Relaxed structures from a DFT study of an adlayer of CH3O on Si-terminated NbSi2(10-12)

They can include metastable forms and reference structures, such as a clean host or a free molecule. Learned potentials proposed many of the starting structures, and made any amorphous part.

A slab (C21H63Nb27O21Si60), relaxed in rev-vdW-DF2 with the first 45 atoms held:
192
Lattice="14.3393 0 0 -4.658 10.7008 0 0 0 25" pbc="T T F"
Si 10.837 1.617 6
Si 6.56 2.243 6.037
Si -0.275 5.184 6
Si 9.787 5.81 6.037
Si 2.952 8.751 6
Si -1.325 9.377 6.037
Si 13.782 0.504 6.487
Si 2.67 4.071 6.487
Si 5.897 7.638 6.487
Nb 8.364 0.541 6.881
Si 4.105 1.081 6.863
Nb 11.592 4.108 6.881
Si 7.332 4.648 6.863
Nb 0.479 7.674 6.881
Si 10.559 8.215 6.863
Nb 0.284 2.986 7.313
Nb 3.511 6.553 7.313
Nb 6.738 10.12 7.313
Nb 1.702 0.082 7.744
Nb 4.929 3.648 7.744
Nb 8.156 7.215 7.744
Si 9.119 3.031 7.763
Si -1.993 6.598 7.763
Si 1.234 10.165 7.763
Si 12.238 1.901 8.138
Si 1.126 5.468 8.138
Si 4.353 9.035 8.138
Si 6.803 2.023 8.588
Si 2.526 2.649 8.626
Si 10.03 5.59 8.588
Si 5.753 6.216 8.626
Si -1.082 9.157 8.588
Si 8.981 9.783 8.626
Si 9.748 0.911 9.076
Si -1.364 4.478 9.076
Si 1.863 8.045 9.076
Nb 4.331 0.947 9.47
Si 0.071 1.487 9.451
Nb 7.558 4.514 9.47
Si 3.298 5.054 9.451
Nb 10.785 8.081 9.47
Si 6.525 8.621 9.451
Nb 10.589 3.393 9.901
Nb -0.523 6.96 9.901
Nb 2.704 10.526 9.901
Nb 0.865 4.05 10.222
Nb 12 0.484 10.266
Si 8.325 6.958 10.344
Nb 4.127 7.622 10.306
Si 5.109 3.411 10.387
Si -2.757 10.517 10.392
Si 11.423 5.869 10.721
Si 8.218 2.311 10.787
Si 0.313 9.432 10.778
Si 2.701 2.385 11.164
Si 12.834 3.036 11.228
Si 6 5.949 11.235
Si 1.714 6.578 11.167
Si 4.944 10.155 11.248
Si 9.27 9.635 11.258
Si 5.744 1.246 11.685
Si 8.948 4.87 11.656
Si -2.13 8.415 11.71
Nb 0.326 1.383 12.045
Si -0.767 5.441 12.033
Si 10.428 1.851 12.074
Nb 3.507 4.941 12.078
Nb 6.767 8.421 12.051
Si 2.451 9.09 12.061
Nb 9.87 7.399 12.383
Nb 3.465 0.212 12.516
Nb 6.703 3.687 12.622
Si 1.164 3.855 12.703
Si 12.256 0.089 12.752
Nb 7.939 0.802 12.883
Nb 11.176 4.415 12.857
Si 4.194 7.472 12.885
Nb 0.113 7.842 12.865
Si 4.266 2.686 13.109
Si 6.614 5.975 13.643
O 7.982 7.122 13.615
O 1.515 0.344 13.825
Si 12.818 2.179 13.78
Si 5.34 9.086 14.159
Si -2.837 6.725 14.251
O 1.411 6.783 14.3
H 2.093 2.251 14.409
O 5.445 2.861 14.382
O 12.608 3.792 14.362
O 4.521 10.594 14.371
H 9.883 1.826 14.544
Si 2.667 5.51 14.532
H 0.992 8.832 14.454
H -0.208 5.14 14.633
O -1.229 7.199 14.649
H 8.333 8.832 14.616
Si -3.655 9.466 14.551
H 2.692 8.377 14.708
O 9.912 3.921 14.804
O 6.453 0.318 14.933
C 1.656 1.365 14.869
C 8.246 7.786 14.876
C 1.667 8.037 14.897
H 11.041 0.563 15.035
O 5.816 6.555 14.988
C 9.994 0.867 15.056
Si 8.187 3.851 15.062
H 5.01 4.74 15.095
C -0.681 4.305 15.153
Si 4.739 0.2 15.252
H 0.661 1.584 15.261
H 0.061 3.526 15.312
H 9.139 7.333 15.306
O 12.743 1.564 15.373
O 2.017 4.202 15.41
C 5.112 3.725 15.466
H 7.413 7.679 15.543
O 9.459 10.155 15.468
H 2.326 1.005 15.642
O 10.857 6.402 15.77
O 5.851 9.052 15.768
O -2.569 9.308 15.844
H 4.175 3.408 15.911
O 3.309 6.308 15.878
H 1.411 8.051 15.95
H 0.199 6.657 16.042
C -0.813 7.058 16.023
C 7.152 0.038 16.147
H 8.143 0.438 16.082
H 9.672 0.974 16.092
C 10.571 3.752 16.073
H 11.514 4.277 16.071
H -1.07 4.632 16.125
O 8.08 5.19 16.14
O 7.987 2.611 16.21
H 5.919 3.643 16.206
O 4.258 1.426 16.335
H 10.73 2.69 16.268
H 2.552 9.661 16.335
C 5.782 6.545 16.395
H -1.441 6.341 16.54
H -0.88 8.037 16.477
O 0.157 9.687 16.478
H 7.752 9.723 16.501
C 8.834 9.7 16.649
C 12.95 1.916 16.714
H 4.965 7.174 16.712
C 1.947 3.882 16.784
H 5.619 5.539 16.795
H 6.699 6.957 16.811
H 1.831 2.792 16.883
H 12.776 2.974 16.944
H 9.969 4.184 16.866
H 9.133 8.68 16.929
H 6.659 0.521 16.994
H -0.355 1.677 17.025
H 1.252 0.095 17.084
C 10.839 6.7 17.142
C 5.446 9.424 17.064
C -2.683 9.975 17.1
C 2.832 6.623 17.16
H 4.354 9.416 17.193
H 2.86 4.166 17.327
H 1.084 4.362 17.282
H 1.769 6.376 17.316
H 5.823 10.427 17.328
H 12.265 1.327 17.35
H 9.817 6.963 17.446
H -2.835 7.525 17.407
H 2.949 7.705 17.351
H -1.711 10.388 17.357
C 8.008 5.243 17.549
H 9.087 10.344 17.502
C 8.226 2.369 17.584
H 8.494 1.31 17.736
C 4.456 1.705 17.7
H 11.141 5.811 17.729
H 4.658 2.785 17.828
H 5.879 8.716 17.792
C 0.416 9.4 17.824
H 3.415 6.091 17.936
H 7.923 6.291 17.874
H -2.99 9.273 17.894
H 9.052 2.954 18.005
H 7.132 4.705 17.951
H 0.359 8.305 17.982
H 5.3 1.163 18.149
H 8.904 4.85 18.05
H 7.319 2.561 18.183
H 1.423 9.717 18.152
H 3.547 1.47 18.287
H -0.316 9.852 18.516

A slab (C21H63Nb27O21Si60), relaxed in rev-vdW-DF2 with the first 45 atoms held:
192
Lattice="14.3393 0 0 -4.658 10.7008 0 0 0 25" pbc="T T F"
Si 10.837 1.617 6
Si 6.56 2.243 6.037
Si -0.275 5.184 6
Si 9.787 5.81 6.037
Si 2.952 8.751 6
Si -1.325 9.377 6.037
Si 13.782 0.504 6.487
Si 2.67 4.071 6.487
Si 5.897 7.638 6.487
Nb 8.364 0.541 6.881
Si 4.105 1.081 6.863
Nb 11.592 4.108 6.881
Si 7.332 4.648 6.863
Nb 0.479 7.674 6.881
Si 10.559 8.215 6.863
Nb 0.284 2.986 7.313
Nb 3.511 6.553 7.313
Nb 6.738 10.12 7.313
Nb 1.702 0.082 7.744
Nb 4.929 3.648 7.744
Nb 8.156 7.215 7.744
Si 9.119 3.031 7.763
Si -1.993 6.598 7.763
Si 1.234 10.165 7.763
Si 12.238 1.901 8.138
Si 1.126 5.468 8.138
Si 4.353 9.035 8.138
Si 6.803 2.023 8.588
Si 2.526 2.649 8.626
Si 10.03 5.59 8.588
Si 5.753 6.216 8.626
Si -1.082 9.157 8.588
Si 8.981 9.783 8.626
Si 9.748 0.911 9.076
Si -1.364 4.478 9.076
Si 1.863 8.045 9.076
Nb 4.331 0.947 9.47
Si 0.071 1.487 9.451
Nb 7.558 4.514 9.47
Si 3.298 5.054 9.451
Nb 10.785 8.081 9.47
Si 6.525 8.621 9.451
Nb 10.589 3.393 9.901
Nb -0.523 6.96 9.901
Nb 2.704 10.526 9.901
Nb 0.865 4.043 10.22
Nb 11.995 0.488 10.257
Nb 4.13 7.617 10.297
Si 5.072 3.427 10.385
Si 8.307 6.947 10.356
Si -2.757 10.516 10.395
Si 8.215 2.299 10.735
Si 11.43 5.889 10.712
Si 0.319 9.44 10.792
Si 1.716 6.573 11.146
Si 2.703 2.375 11.176
Si 12.841 3.039 11.201
Si 9.257 9.61 11.25
Si 4.958 10.145 11.25
Si 5.996 5.948 11.296
Si 8.976 4.864 11.639
Si 5.736 1.259 11.709
Si -2.133 8.413 11.719
Nb 0.298 1.37 12.025
Si -0.754 5.437 12.011
Nb 6.794 8.454 12.022
Si 2.489 9.059 12.046
Si 10.417 1.867 12.133
Nb 3.442 4.911 12.114
Nb 9.881 7.394 12.402
Nb 3.46 0.188 12.536
Nb 6.669 3.707 12.506
Si 12.26 0.104 12.741
Si 1.138 3.844 12.709
Nb 11.229 4.436 12.837
Nb 7.995 0.819 12.852
Si 4.176 7.411 12.851
Nb 0.12 7.824 12.858
Si 4.213 2.643 13.205
O 7.982 7.09 13.63
Si 12.783 2.254 13.735
O 1.418 0.266 13.76
Si 5.249 9.114 14.041
Si 7.205 5.572 14.142
Si 8.487 3.009 14.278
O 5.449 3.178 14.311
Si -2.895 6.751 14.331
O 1.408 6.789 14.263
H 1.957 2.168 14.351
O -1.64 3.86 14.384
H 1.081 8.865 14.351
O 4.596 10.659 14.439
H 8.092 8.9 14.54
Si -3.742 9.412 14.499
O 9.992 3.84 14.58
O 5.743 6.265 14.557
H 10.408 1.639 14.721
H -0.099 5.173 14.727
O -1.254 7.145 14.657
H 2.725 8.341 14.711
C 1.526 1.286 14.81
Si 2.526 5.379 14.753
C 8.098 7.863 14.853
C 1.678 8.041 14.86
O 6.341 0.343 15.048
C 10.195 0.706 15.238
H 0.524 1.477 15.195
H 0.187 3.487 15.236
C -0.552 4.286 15.178
Si 4.633 0.047 15.282
H 11.136 0.162 15.325
O 12.76 1.587 15.309
H 9.01 7.551 15.361
O 2.337 3.852 15.516
H 7.225 7.697 15.472
O 9.408 10.075 15.484
H 2.202 0.939 15.581
C 5.523 3.28 15.726
O 7.93 5.377 15.674
C 5.024 6.258 15.748
H 4.252 7.024 15.675
O 5.643 8.776 15.659
O -2.554 9.336 15.716
O 8.135 2.576 15.864
C 10.439 3.914 15.938
H 4.547 5.286 15.899
O 10.761 6.625 15.882
H 1.39 8.076 15.898
H 6.207 4.088 15.977
H 11.419 4.376 15.951
C -0.854 7.012 16.039
H 8.091 0.433 16.112
H 5.917 2.353 16.128
H 4.516 3.459 16.11
H 0.204 6.758 16.091
C 7.089 0.059 16.233
H 9.78 0.899 16.231
H -0.898 4.518 16.193
O 3.993 1.249 16.316
O 2.333 6.173 16.322
H 10.501 2.913 16.373
H 2.476 9.683 16.419
H 9.745 4.534 16.492
H -1.396 6.195 16.506
H -1.072 7.95 16.534
O 0.109 9.588 16.539
H 7.646 9.81 16.505
H 5.63 6.48 16.628
C 12.815 1.949 16.661
C 8.73 9.713 16.659
C 1.915 3.565 16.842
H 1.524 2.539 16.872
H 12.593 3.003 16.862
C 7.729 5.763 17.015
H 8.932 8.68 16.981
C 5.193 9.01 16.965
C -2.769 9.799 17.047
H 1.444 0.104 17.079
H 6.643 0.544 17.114
H -0.519 1.736 17.073
H 7.542 6.843 17.134
H 4.104 8.888 17.069
H 12.086 1.347 17.235
H 1.129 4.252 17.189
C 8.162 2.648 17.259
C 10.894 6.664 17.282
H 5.462 10.018 17.327
H 2.753 3.619 17.549
H 6.894 5.209 17.481
H -1.798 9.844 17.539
H 9.021 10.37 17.492
H 8.709 3.512 17.649
H 8.63 5.527 17.597
C 2.88 6.168 17.608
H -2.63 7.305 17.628
H 5.678 8.283 17.643
H -3.424 9.132 17.617
C 4.16 1.425 17.705
H 8.638 1.742 17.682
H 7.134 2.69 17.663
H 3.724 5.467 17.746
H 11.068 5.649 17.692
H 9.96 7.045 17.723
H 0.801 8.073 17.759
C 0.493 9.137 17.803
H 4.57 2.432 17.912
H 3.244 7.178 17.873
H 4.839 0.699 18.166
H 3.186 1.354 18.221
H 1.343 9.696 18.235
H 2.107 5.892 18.349
H -0.341 9.194 18.531

A slab (C21H63Nb27O21Si60), relaxed in rev-vdW-DF2 with the first 45 atoms held:
192
Lattice="14.3393 0 0 -4.658 10.7008 0 0 0 25" pbc="T T F"
Si 10.837 1.617 6
Si 6.56 2.243 6.037
Si -0.275 5.184 6
Si 9.787 5.81 6.037
Si 2.952 8.751 6
Si -1.325 9.377 6.037
Si 13.782 0.504 6.487
Si 2.67 4.071 6.487
Si 5.897 7.638 6.487
Nb 8.364 0.541 6.881
Si 4.105 1.081 6.863
Nb 11.592 4.108 6.881
Si 7.332 4.648 6.863
Nb 0.479 7.674 6.881
Si 10.559 8.215 6.863
Nb 0.284 2.986 7.313
Nb 3.511 6.553 7.313
Nb 6.738 10.12 7.313
Nb 1.702 0.082 7.744
Nb 4.929 3.648 7.744
Nb 8.156 7.215 7.744
Si 9.119 3.031 7.763
Si -1.993 6.598 7.763
Si 1.234 10.165 7.763
Si 12.238 1.901 8.138
Si 1.126 5.468 8.138
Si 4.353 9.035 8.138
Si 6.803 2.023 8.588
Si 2.526 2.649 8.626
Si 10.03 5.59 8.588
Si 5.753 6.216 8.626
Si -1.082 9.157 8.588
Si 8.981 9.783 8.626
Si 9.748 0.911 9.076
Si -1.364 4.478 9.076
Si 1.863 8.045 9.076
Nb 4.331 0.947 9.47
Si 0.071 1.487 9.451
Nb 7.558 4.514 9.47
Si 3.298 5.054 9.451
Nb 10.785 8.081 9.47
Si 6.525 8.621 9.451
Nb 10.589 3.393 9.901
Nb -0.523 6.96 9.901
Nb 2.704 10.526 9.901
Nb 11.979 0.485 10.31
Nb 0.878 4.041 10.259
Si 8.317 6.959 10.33
Nb 4.111 7.616 10.254
Si 5.111 3.445 10.402
Si -2.741 10.517 10.404
Si 11.433 5.867 10.676
Si 8.205 2.291 10.793
Si 0.332 9.447 10.763
Si 2.686 2.387 11.195
Si 12.827 3.023 11.215
Si 1.721 6.628 11.184
Si 9.259 9.546 11.231
Si 4.981 10.163 11.196
Si 5.997 5.982 11.364
Si 8.935 4.864 11.626
Si 5.78 1.233 11.71
Si -2.184 8.421 11.711
Si -0.796 5.484 12.005
Nb 6.799 8.478 11.993
Si 2.556 8.971 12.009
Nb 0.268 1.312 12.064
Si 10.321 1.922 12.079
Nb 3.488 4.966 12.077
Nb 9.885 7.253 12.405
Nb 3.482 0.218 12.509
Nb 6.701 3.768 12.583
Si 12.448 0.116 12.849
Si 1.088 4.112 12.785
Nb 11.176 4.43 12.808
Si 4.5 7.39 12.81
Nb 0.061 7.898 12.835
Nb 8 0.733 12.915
Si 4.345 2.734 13.031
O 8.042 7.326 13.697
Si 5.275 9.847 13.892
Si -0.41 2.693 14.07
O 1.905 0.576 14.295
O 12.627 3.786 14.275
Si 7.313 5.75 14.336
O 1.34 6.904 14.284
H 1.077 9 14.252
O 11.49 0.166 14.365
H 2.193 2.641 14.374
Si 8.498 2.841 14.441
O 5.45 2.944 14.38
H 8.715 9.135 14.444
H 2.743 8.444 14.515
O 9.996 3.742 14.579
Si 2.559 5.625 14.559
Si -3.024 7.862 14.65
H -0.367 5.297 14.744
H -2.096 5.733 14.699
O -1.268 7.707 14.767
C 1.705 8.19 14.752
C 8.211 8.245 14.821
H 11.71 2.142 14.885
O 6.795 0.313 14.983
C 2.333 1.772 15.022
H 4.8 4.817 14.979
C -1.374 4.963 15.003
O 5.993 6.506 15.03
H 7.22 8.515 15.191
C 11.404 1.205 15.334
H 3.374 1.664 15.308
C 5.106 3.864 15.415
O 5.216 9.207 15.483
Si -3.177 10.063 15.452
Si 5.13 0.283 15.551
H 10.348 1.314 15.609
O 1.752 4.548 15.629
H 8.822 7.75 15.577
O -0.194 2.422 15.694
O 8.331 5.587 15.676
O 3.338 6.49 15.785
H 1.473 8.324 15.801
H 8.597 0.517 15.903
H 1.702 1.898 15.895
C 10.469 4.133 15.87
H 10.705 5.197 15.863
H 4.308 3.442 16.026
H 6.007 4 16.026
H 0.211 6.974 16.022
C 7.654 0.02 16.095
O 8.015 2.759 16.087
H 11.331 3.524 16.148
H -1.469 4.785 16.075
C -0.79 7.393 16.096
O 9.665 10.468 16.064
H 12.019 0.939 16.196
O 10.804 7.217 16.181
H 3.162 9.647 16.176
C 5.818 6.733 16.411
H 4.956 7.363 16.518
H 9.701 3.975 16.599
H -1.419 6.636 16.557
O 4.9 1.523 16.688
H -0.796 8.302 16.693
O 0.656 9.745 16.72
H 6.667 7.259 16.848
C 5.604 9.629 16.77
O -2.182 10.241 16.778
H 6.693 9.572 16.898
H 7.223 0.387 17.029
C -0.634 2.748 16.98
C 2.11 4.253 16.966
H 5.641 5.793 16.965
C 2.873 6.951 17.036
H 5.294 10.653 17.02
H 12.616 2.623 17.104
H 2.011 3.174 17.146
C 8.36 5.792 17.066
H 3.044 8.036 17.12
H 3.147 4.531 17.2
H 1.8 6.769 17.204
H 8.596 9.054 17.156
H 9.586 2.075 17.33
H -0.372 3.778 17.262
H 8.305 6.856 17.34
C 9.161 9.987 17.299
C 8.563 2.487 17.366
H 9.313 5.433 17.474
H 5.147 8.967 17.524
H 7.546 5.26 17.582
C 11.059 7.366 17.569
H 13.137 0.041 17.724
H -0.148 2.075 17.706
H 6.024 2.945 17.689
H 1.45 4.771 17.684
H -2.604 8.203 17.795
C 2.297 0.394 17.902
H 1.332 0.918 17.879
H 3.097 1.141 17.909
H 7.943 1.762 17.904
C 5.394 2.065 17.887
H 3.427 6.466 17.86
H 8.588 3.398 17.986
H 11.507 6.437 17.973
H 9.948 9.786 18.037
H 10.112 7.527 18.104
C 0.643 9.639 18.111
H 0.301 8.624 18.398
H 5.983 1.349 18.482
H 4.545 2.398 18.517
H 1.661 9.77 18.535
H -0.026 10.362 18.6
H -2.313 10.493 18.826

A slab (C21H63Nb27O21Si60), relaxed in rev-vdW-DF2 with the first 45 atoms held:
192
Lattice="14.3393 0 0 -4.658 10.7008 0 0 0 25" pbc="T T F"
Si 10.837 1.617 6
Si 6.56 2.243 6.037
Si -0.275 5.184 6
Si 9.787 5.81 6.037
Si 2.952 8.751 6
Si -1.325 9.377 6.037
Si 13.782 0.504 6.487
Si 2.67 4.071 6.487
Si 5.897 7.638 6.487
Nb 8.364 0.541 6.881
Si 4.105 1.081 6.863
Nb 11.592 4.108 6.881
Si 7.332 4.648 6.863
Nb 0.479 7.674 6.881
Si 10.559 8.215 6.863
Nb 0.284 2.986 7.313
Nb 3.511 6.553 7.313
Nb 6.738 10.12 7.313
Nb 1.702 0.082 7.744
Nb 4.929 3.648 7.744
Nb 8.156 7.215 7.744
Si 9.119 3.031 7.763
Si -1.993 6.598 7.763
Si 1.234 10.165 7.763
Si 12.238 1.901 8.138
Si 1.126 5.468 8.138
Si 4.353 9.035 8.138
Si 6.803 2.023 8.588
Si 2.526 2.649 8.626
Si 10.03 5.59 8.588
Si 5.753 6.216 8.626
Si -1.082 9.157 8.588
Si 8.981 9.783 8.626
Si 9.748 0.911 9.076
Si -1.364 4.478 9.076
Si 1.863 8.045 9.076
Nb 4.331 0.947 9.47
Si 0.071 1.487 9.451
Nb 7.558 4.514 9.47
Si 3.298 5.054 9.451
Nb 10.785 8.081 9.47
Si 6.525 8.621 9.451
Nb 10.589 3.393 9.901
Nb -0.523 6.96 9.901
Nb 2.704 10.526 9.901
Nb 11.996 0.514 10.291
Si 5.097 3.421 10.28
Nb 0.895 4.062 10.292
Nb 4.12 7.616 10.277
Si -2.825 10.526 10.346
Si 8.32 7.007 10.375
Si 8.237 2.284 10.734
Si 11.466 5.893 10.742
Si 0.335 9.433 10.723
Si 2.688 2.402 11.227
Si 1.719 6.625 11.237
Si 12.834 3.087 11.261
Si 6.026 6.027 11.278
Si 9.236 9.607 11.32
Si 4.943 10.162 11.252
Si 9.077 4.899 11.438
Si 5.766 1.174 11.691
Si -2.136 8.444 11.651
Nb 3.577 4.946 12.026
Nb 6.766 8.481 12.03
Nb 0.268 1.368 12.077
Si 10.44 1.884 12.171
Si -0.734 5.532 12.155
Si 2.48 9.089 12.151
Nb 6.574 3.713 12.326
Nb 3.353 0.167 12.37
Nb 9.913 7.417 12.489
Si 12.228 0.116 12.807
Si 0.995 3.848 12.82
Si 4.224 7.367 12.82
Nb 8.009 0.856 12.875
Nb 11.225 4.498 12.916
Nb 0.124 8.003 12.865
Si 4.319 2.557 12.992
Si 8.269 5.014 13.601
O 1.298 0.261 13.887
Si 12.735 2.289 13.864
O 4.946 3.955 13.879
Si 2.078 5.647 13.958
O 8.229 6.733 13.952
Si 5.234 9.074 14.033
O 3.851 1.451 14.206
Si -2.708 6.833 14.344
Si -3.997 9.332 14.419
O 1.466 7.159 14.506
O 4.373 10.511 14.499
O 12.531 3.874 14.579
O 9.591 4.501 14.553
O -1.192 7.627 14.63
H 1.583 2.167 14.708
H 9.802 1.677 14.979
H -0.399 5.333 14.988
H 5.614 0.732 15.08
C 1.369 1.155 15.062
O 8.83 9.622 15.067
H 2.24 8.971 15.192
C 4.543 0.844 15.309
C 5.174 4.22 15.296
H 10.841 0.313 15.421
C 9.802 0.662 15.391
O 12.659 1.542 15.396
O 2.399 4.851 15.384
H 5.213 5.313 15.417
C 8.066 6.867 15.398
C -0.836 4.452 15.472
H 3.276 7.537 15.462
C 2.245 7.909 15.48
H -0.565 10.555 15.477
H 0.39 1.132 15.552
H 6.12 3.742 15.573
H 7.459 7.745 15.589
O 5.581 8.494 15.567
H 2.158 0.826 15.733
H -0.032 3.728 15.668
H 8.602 3.179 15.823
H 7.513 5.987 15.776
O 11.232 6.244 15.835
O -3.067 9.201 15.82
H 4.356 3.796 15.882
C 9.406 3.932 15.86
H 9.052 6.915 15.866
C -0.689 7.789 15.978
H -0.047 8.677 16.011
H 4.432 1.469 16.207
H 10.344 3.466 16.167
H -0.118 6.91 16.288
H 9.344 0.665 16.386
H -1.309 4.737 16.417
H 1.819 7.789 16.486
H 7.424 9.706 16.545
C 8.515 9.684 16.451
H 9.136 4.71 16.585
C 12.427 2.021 16.71
H 11.99 3.026 16.734
H -1.513 7.934 16.663
C 2.314 5.092 16.781
C 4.982 8.695 16.845
H 4.048 9.273 16.786
H 8.921 10.581 16.925
H 8.895 8.805 16.997
Si 7.13 1.621 17.132
H 1.453 5.718 17.062
C -2.896 9.711 17.141
H 11.738 1.337 17.234
H 3.231 5.583 17.153
C 11.11 6.314 17.243
H 13.376 2.062 17.278
H 2.205 4.121 17.293
H 4.769 7.712 17.298
H -1.837 9.978 17.297
H -3.502 10.603 17.345
O 6.676 0.029 17.545
H 10.232 6.924 17.525
H 5.679 9.233 17.51
H 10.953 5.298 17.635
H -2.344 6.725 17.742
O 5.954 2.624 17.85
H -3.156 8.939 17.88
O 8.527 1.913 18.073
H 4.594 1.263 18.683
H 2.011 9.076 18.778
C 2.324 10.133 18.808
C 5.032 2.262 18.866
H 4.215 3.004 18.887
O -0.444 5.269 18.895
H 3.406 10.189 19.024
C 8.569 2.588 19.323
Si 0.191 6.795 19.28
H 7.858 3.431 19.35
H -1.466 3.55 19.399
H 9.588 2.98 19.481
H 1.785 10.626 19.637
O -1.238 7.633 19.669
H -0.698 9.658 19.69
C -1.281 4.556 19.809
H 5.508 2.248 19.864
H 12.091 5.069 19.95
H 8.33 1.904 20.157
H 2.909 6.506 20.274
C -1.21 8.898 20.31
H -2.249 9.227 20.475
H -0.802 4.454 20.797
O 0.89 6.665 20.821
H 2.161 5.004 20.896
C 2.179 6.104 21.002
H -0.698 8.845 21.285
H 2.528 6.35 22.016
